Relaxed structures: NaIrF6

In NaIrF6, every Ir atom was replaced by Co or Rh. Each began in the structure of NaIrF6, and the atoms and the lattice relaxed within its symmetry.

NaIrF6 (R-3), spin-polarized, relaxed in r2SCAN+rVV10 (our DFT code):
{"group": "R-3", "cell": {"a": 5.043, "c": 14.796}, "sites": [["F", "18f", 0.0108, 0.7024, 0.4252], ["Ir", "3b", 0, 0, 0.5], ["Na", "3a", 0, 0, 0]]}

NaIrF6 (R-3), spin-polarized, relaxed in BLYP (SIESTA):
{"group": "R-3", "cell": {"a": 5.338, "c": 15.026}, "sites": [["F", "18f", 0.005, 0.7083, 0.4255], ["Ir", "3b", 0, 0, 0.5], ["Na", "3a", 0, 0, 0]]}

NaCoF6 (R-3), spin-polarized, relaxed in PBEsol (our DFT code) (doubtful: two programs disagree under PBEsol):
{"group": "R-3", "cell": {"a": 5.128, "c": 14.102}, "sites": [["Co", "3b", 0, 0, 0.5], ["F", "18f", 0.014, 0.2857, 0.4282], ["Na", "3a", 0, 0, 0]]}

NaCoF6 (R-3), spin-polarized, relaxed in r2SCAN+rVV10 (our DFT code):
{"group": "R-3", "cell": {"a": 4.906, "c": 13.935}, "sites": [["Co", "3b", 0, 0, 0.5], ["F", "18f", 0.0283, 0.3933, 0.0943], ["Na", "3a", 0, 0, 0]]}

NaCoF6 (R-3), spin-polarized, relaxed in BLYP (SIESTA):
{"group": "R-3", "cell": {"a": 5.191, "c": 14.234}, "sites": [["Co", "3b", 0, 0, 0.5], ["F", "18f", 0.028, 0.7326, 0.4273], ["Na", "3a", 0, 0, 0]]}

NaRhF6 (R-3), spin-polarized, relaxed in r2SCAN+rVV10 (our DFT code):
{"group": "R-3", "cell": {"a": 5.023, "c": 14.596}, "sites": [["F", "18f", 0.0161, 0.3094, 0.4254], ["Na", "3a", 0, 0, 0], ["Rh", "3b", 0, 0, 0.5]]}

NaRhF6 (R-3), spin-polarized, relaxed in BLYP (SIESTA):
{"group": "R-3", "cell": {"a": 5.317, "c": 14.941}, "sites": [["F", "18f", 0.009, 0.298, 0.4258], ["Na", "3a", 0, 0, 0], ["Rh", "3b", 0, 0, 0.5]]}

NaCoF6 (R-3), held on the lattice of NaIrF6, spin-polarized, relaxed in r2SCAN (our DFT code) (doubtful: two programs disagree under PBEsol):
{"group": "R-3", "cell": {"a": 5.181, "c": 14.885}, "sites": [["Co", "3b", 0, 0, 0.5], ["F", "18f", 0.0186, 0.7345, 0.5681], ["Na", "3a", 0, 0, 0]]}

NaCoF6 (R-3), held on the lattice of NaIrF6, spin-polarized, relaxed in PBEsol (our DFT code) (doubtful: two programs disagree under PBEsol):
{"group": "R-3", "cell": {"a": 5.563, "c": 14.585}, "sites": [["Co", "3b", 0, 0, 0.5], ["F", "18f", 0.0532, 0.6118, 0.2362], ["Na", "3a", 0, 0, 0]]}

NaCoF6 (R-3), held on the lattice of NaIrF6, spin-polarized, relaxed in r2SCAN+rVV10 (our DFT code):
{"group": "R-3", "cell": {"a": 5.042, "c": 14.801}, "sites": [["Co", "3b", 0, 0, 0.5], ["F", "18f", 0.0017, 0.7182, 0.4314], ["Na", "3a", 0, 0, 0]]}

NaCoF6 (R-3), held on the lattice of NaIrF6, spin-polarized, relaxed in BLYP (SIESTA):
{"group": "R-3", "cell": {"a": 5.34, "c": 15.025}, "sites": [["Co", "3b", 0, 0, 0.5], ["F", "18f", 0.0012, 0.2752, 0.4307], ["Na", "3a", 0, 0, 0]]}
